Relaxed structures: R-3m PdCoO2(0001) on I41/amd MoB(001)

15 cells of PdCoO2(0001) on 10 of MoB(001), with [5-720] along [3-10]; the film is strained by −1.1% and −4.8% in the plane and +1.4% along its normal. The learned potential PET-MAD placed the film on the substrate, for up to three pairs of terminations. DFT then relaxed up to 6 Å on each side of the interface, with the rest of the substrate held and the rest of the film rigid, and the same atoms of each slab alone.

The interface (60 B, 30 Co, 60 Mo, 60 O and 30 Pd atoms), relaxed in r2SCAN+rVV10:
240
Lattice="3.115 9.3451 0 -9.3451 3.115 0 0 0 36" pbc="T T F"
B -7.787 3.119 6.511
B -4.672 3.119 6.511
B -1.557 3.119 6.511
B -7.787 6.234 6.511
B -4.672 6.234 6.511
B -1.557 6.234 6.511
B 1.558 6.234 6.511
B -4.672 9.349 6.511
B -1.557 9.349 6.511
B 1.558 9.349 6.511
Mo -3.115 1.559 6.84
Mo 0 1.559 6.84
Mo -6.231 4.674 6.84
Mo -3.116 4.674 6.84
Mo 0 4.674 6.84
Mo -6.231 7.789 6.84
Mo -3.116 7.789 6.84
Mo 0 7.789 6.84
Mo -6.231 10.904 6.84
Mo -3.116 10.904 6.84
Mo -7.788 3.115 8.741
Mo -4.673 3.115 8.741
Mo -1.558 3.115 8.741
Mo -7.788 6.23 8.741
Mo -4.673 6.23 8.741
Mo -1.558 6.23 8.741
Mo 1.557 6.23 8.741
Mo -4.673 9.345 8.741
Mo -1.558 9.345 8.741
Mo 1.557 9.345 8.741
B -3.117 1.557 9.372
B -0.002 1.557 9.372
B -6.232 4.672 9.372
B -3.117 4.672 9.372
B -0.002 4.672 9.372
B -6.232 7.787 9.372
B -3.117 7.787 9.372
B -0.002 7.787 9.372
B -6.232 10.902 9.372
B -3.117 10.902 9.372
B -4.674 1.558 10.444
B -1.559 1.558 10.444
B -7.789 4.673 10.444
B -4.674 4.673 10.444
B -1.559 4.673 10.444
B 1.556 4.673 10.444
B -4.674 7.788 10.444
B -1.559 7.788 10.444
B 1.556 7.788 10.444
B -4.674 10.903 10.444
Mo -0.001 0.002 11.143
Mo -6.231 3.117 11.143
Mo -3.116 3.117 11.143
Mo -0.001 3.117 11.143
Mo -6.231 6.232 11.143
Mo -3.116 6.232 11.143
Mo -0.001 6.232 11.143
Mo -6.231 9.347 11.143
Mo -3.116 9.347 11.143
Mo -0.001 9.347 11.143
Mo -4.673 1.559 12.912
Mo -1.556 1.569 12.922
Mo -7.785 4.69 12.929
Mo -4.668 4.687 12.933
Mo -1.557 4.68 12.94
Mo 1.557 4.673 12.943
Mo -4.674 7.782 12.94
Mo -1.564 7.775 12.933
Mo 1.553 7.773 12.929
Mo -4.675 10.894 12.921
B -0.001 0.001 13.6
B -6.222 3.116 13.607
B -3.105 3.119 13.627
B 0.007 3.119 13.643
B -6.238 9.343 13.641
B -3.127 9.344 13.625
B -0.01 9.347 13.606
B -6.225 6.233 13.654
B -3.115 6.231 13.66
B -0.007 6.229 13.654
B -3.114 1.561 14.653
B 0.003 1.562 14.654
B -6.224 4.674 14.662
B -3.115 4.671 14.683
B -0.004 4.673 14.684
B -6.228 7.788 14.682
B -3.117 7.791 14.682
B -0.008 7.789 14.66
B -6.235 10.9 14.653
B -3.118 10.902 14.652
Mo -7.783 3.114 15.316
Mo -4.662 3.108 15.336
Mo -1.57 9.355 15.336
Mo 1.552 9.35 15.317
Mo -1.545 3.113 15.388
Mo -7.778 6.232 15.415
Mo -4.667 6.231 15.42
Mo -1.564 6.231 15.421
Mo 1.546 6.228 15.414
Mo -4.687 9.349 15.384
Mo -3.118 1.549 17.131
Mo 0 1.537 17.104
Mo -6.221 4.66 17.115
Mo 0.004 4.673 17.123
Mo -6.242 7.788 17.119
Mo -0.006 7.801 17.11
Mo -6.23 10.918 17.101
Mo -3.118 10.909 17.131
Mo -3.102 4.656 17.156
Mo -3.131 7.806 17.155
B -7.78 3.117 17.55
B 1.551 9.342 17.548
B -4.661 3.103 17.624
B -1.571 9.357 17.618
B -1.513 3.08 17.806
B -4.672 6.208 17.832
B -1.559 6.262 17.835
B -4.721 9.38 17.798
B -7.775 6.181 17.897
B 1.543 6.291 17.899
Pd 0.037 2.454 19.528
Pd -2.622 2.642 19.544
Pd -5.326 2.822 19.534
Pd -8.034 3.017 19.544
Pd 1.551 4.686 19.465
Pd -1.214 4.94 19.507
Pd -5.037 7.544 19.502
Pd 1.764 9.464 19.546
Pd -0.94 9.653 19.536
Pd -3.645 9.844 19.548
Pd -6.311 10.046 19.536
Pd -3.955 5.136 19.58
Pd -6.662 5.33 19.578
Pd 0.391 7.152 19.577
Pd -2.308 7.34 19.582
O 1.538 4.684 21.641
O 0.078 2.404 21.665
O -2.625 2.608 21.663
O -5.321 2.816 21.659
O -8.017 3.022 21.66
O -1.173 4.889 21.654
O -3.875 5.094 21.685
O -6.566 5.306 21.688
O 0.292 7.172 21.694
O -2.401 7.388 21.688
O -5.099 7.595 21.653
O 1.745 9.461 21.661
O -0.945 9.667 21.66
O -3.64 9.871 21.669
O -6.347 10.071 21.674
Co -1.323 1.699 22.655
Co -4.024 1.907 22.658
Co 0.136 3.981 22.652
Co -2.566 4.187 22.665
Co -5.268 4.394 22.673
Co -7.968 4.605 22.661
Co 1.594 6.264 22.666
Co -1.108 6.47 22.672
Co -3.809 6.682 22.666
Co -6.507 6.891 22.656
Co 0.35 8.759 22.666
Co -2.346 8.97 22.668
Co -5.049 9.174 22.662
Co -3.606 11.46 22.66
Co -6.301 11.665 22.659
O -0.028 0.79 23.657
O -2.724 1.003 23.658
O -1.264 3.28 23.656
O -3.968 3.484 23.663
O -6.675 3.694 23.663
O 0.19 5.559 23.661
O -2.515 5.769 23.664
O -5.214 5.983 23.662
O -7.912 6.192 23.656
O 1.647 7.848 23.663
O -1.051 8.056 23.666
O -3.751 8.266 23.662
O -6.451 8.471 23.658
O -2.307 10.555 23.661
O -5.004 10.757 23.66
Pd -0.015 0.793 25.659
Pd -2.715 1.001 25.659
Pd -1.261 3.285 25.659
Pd -3.961 3.493 25.659
Pd -6.661 3.701 25.659
Pd 0.192 5.57 25.659
Pd -2.507 5.777 25.659
Pd -5.207 5.985 25.659
Pd -7.907 6.193 25.659
Pd 1.646 7.854 25.659
Pd -1.054 8.062 25.659
Pd -3.753 8.269 25.659
Pd -6.453 8.477 25.659
Pd -2.3 10.554 25.659
Pd -5 10.761 25.659
O -0.01 0.8 27.624
O -2.71 1.007 27.624
O -1.256 3.292 27.624
O -3.956 3.499 27.624
O -6.655 3.707 27.624
O 0.198 5.576 27.624
O -2.502 5.784 27.624
O -5.202 5.991 27.624
O -7.901 6.199 27.624
O 1.652 7.86 27.624
O -1.048 8.068 27.624
O -3.748 8.276 27.624
O -6.448 8.483 27.624
O -2.294 10.56 27.624
O -4.994 10.768 27.624
Co 0.04 2.383 28.649
Co -2.66 2.59 28.649
Co -5.359 2.798 28.649
Co -8.059 3.006 28.649
Co 1.494 4.667 28.649
Co -1.206 4.875 28.649
Co -3.906 5.082 28.649
Co -6.605 5.29 28.649
Co 0.248 7.159 28.649
Co -2.452 7.367 28.649
Co -5.152 7.575 28.649
Co 1.702 9.444 28.649
Co -0.998 9.651 28.649
Co -3.698 9.859 28.649
Co -6.398 10.066 28.649
O -1.357 1.685 29.555
O -4.057 1.892 29.555
O 0.096 3.969 29.555
O -2.604 4.177 29.555
O -5.303 4.384 29.555
O -8.003 4.592 29.555
O 1.55 6.253 29.555
O -1.15 6.461 29.555
O -3.85 6.669 29.555
O -6.549 6.876 29.555
O 0.304 8.745 29.555
O -2.396 8.953 29.555
O -5.096 9.161 29.555
O -3.642 11.445 29.555
O -6.342 11.653 29.555

The strained slab of R-3m PdCoO2(0001) alone (30 Co, 60 O and 30 Pd atoms), relaxed in r2SCAN+rVV10:
120
Lattice="3.115 9.3451 0 -9.3451 3.115 0 0 0 23.04" pbc="T T F"
Pd 0.081 2.393 6.529
Pd -2.619 2.601 6.529
Pd -5.319 2.809 6.529
Pd -8.018 3.017 6.529
Pd 1.535 4.678 6.529
Pd -1.165 4.886 6.529
Pd -3.865 5.093 6.529
Pd -6.565 5.301 6.529
Pd 0.288 7.17 6.529
Pd -2.411 7.378 6.529
Pd -5.111 7.585 6.529
Pd 1.742 9.454 6.529
Pd -0.958 9.662 6.529
Pd -3.657 9.87 6.529
Pd -6.357 10.077 6.529
O 0.086 2.393 8.601
O -2.615 2.601 8.601
O -5.314 2.808 8.601
O -8.014 3.016 8.601
O 1.539 4.678 8.601
O -1.16 4.885 8.601
O -3.86 5.093 8.601
O -6.56 5.301 8.601
O 0.293 7.169 8.601
O -2.407 7.377 8.601
O -5.106 7.585 8.601
O 1.747 9.454 8.601
O -0.953 9.662 8.601
O -3.652 9.869 8.601
O -6.352 10.077 8.601
Co -1.316 1.692 9.594
Co -4.016 1.9 9.595
Co 0.137 3.977 9.594
Co -2.562 4.184 9.594
Co -5.262 4.392 9.594
Co -7.962 4.599 9.594
Co 1.591 6.261 9.594
Co -1.109 6.468 9.594
Co -3.808 6.676 9.594
Co -6.508 6.884 9.594
Co 0.345 8.753 9.594
Co -2.355 8.96 9.594
Co -5.054 9.168 9.594
Co -3.601 11.453 9.594
Co -6.3 11.66 9.594
O -0.019 0.783 10.594
O -2.718 0.991 10.594
O -1.265 3.275 10.594
O -3.965 3.483 10.594
O -6.664 3.691 10.594
O 0.189 5.56 10.594
O -2.511 5.767 10.594
O -5.211 5.975 10.594
O -7.91 6.183 10.594
O 1.642 7.844 10.594
O -1.057 8.052 10.594
O -3.757 8.26 10.594
O -6.456 8.467 10.594
O -2.304 10.544 10.594
O -5.003 10.751 10.594
Pd -0.016 0.786 12.6
Pd -2.716 0.993 12.6
Pd -1.262 3.278 12.6
Pd -3.962 3.485 12.6
Pd -6.661 3.693 12.6
Pd 0.192 5.562 12.6
Pd -2.508 5.77 12.6
Pd -5.207 5.978 12.6
Pd -7.907 6.185 12.6
Pd 1.646 7.847 12.6
Pd -1.054 8.054 12.6
Pd -3.754 8.262 12.6
Pd -6.454 8.47 12.6
Pd -2.3 10.546 12.6
Pd -5 10.754 12.6
O -0.01 0.792 14.564
O -2.71 1 14.564
O -1.256 3.284 14.564
O -3.956 3.492 14.564
O -6.656 3.7 14.564
O 0.197 5.569 14.564
O -2.502 5.776 14.564
O -5.202 5.984 14.564
O -7.902 6.192 14.564
O 1.651 7.853 14.564
O -1.049 8.061 14.564
O -3.748 8.268 14.564
O -6.448 8.476 14.564
O -2.295 10.553 14.564
O -4.994 10.76 14.564
Co 0.04 2.375 15.59
Co -2.66 2.583 15.59
Co -5.36 2.791 15.59
Co -8.059 2.998 15.59
Co 1.493 4.66 15.59
Co -1.206 4.867 15.59
Co -3.906 5.075 15.59
Co -6.606 5.283 15.59
Co 0.247 7.152 15.59
Co -2.452 7.359 15.59
Co -5.152 7.567 15.59
Co 1.701 9.436 15.59
Co -0.999 9.644 15.59
Co -3.698 9.851 15.59
Co -6.398 10.059 15.59
O -1.358 1.677 16.496
O -4.058 1.885 16.496
O 0.096 3.962 16.496
O -2.604 4.169 16.496
O -5.304 4.377 16.496
O -8.003 4.585 16.496
O 1.549 6.246 16.496
O -1.15 6.454 16.496
O -3.85 6.661 16.496
O -6.55 6.869 16.496
O 0.303 8.738 16.496
O -2.396 8.946 16.496
O -5.096 9.153 16.496
O -3.642 11.438 16.496
O -6.342 11.645 16.496
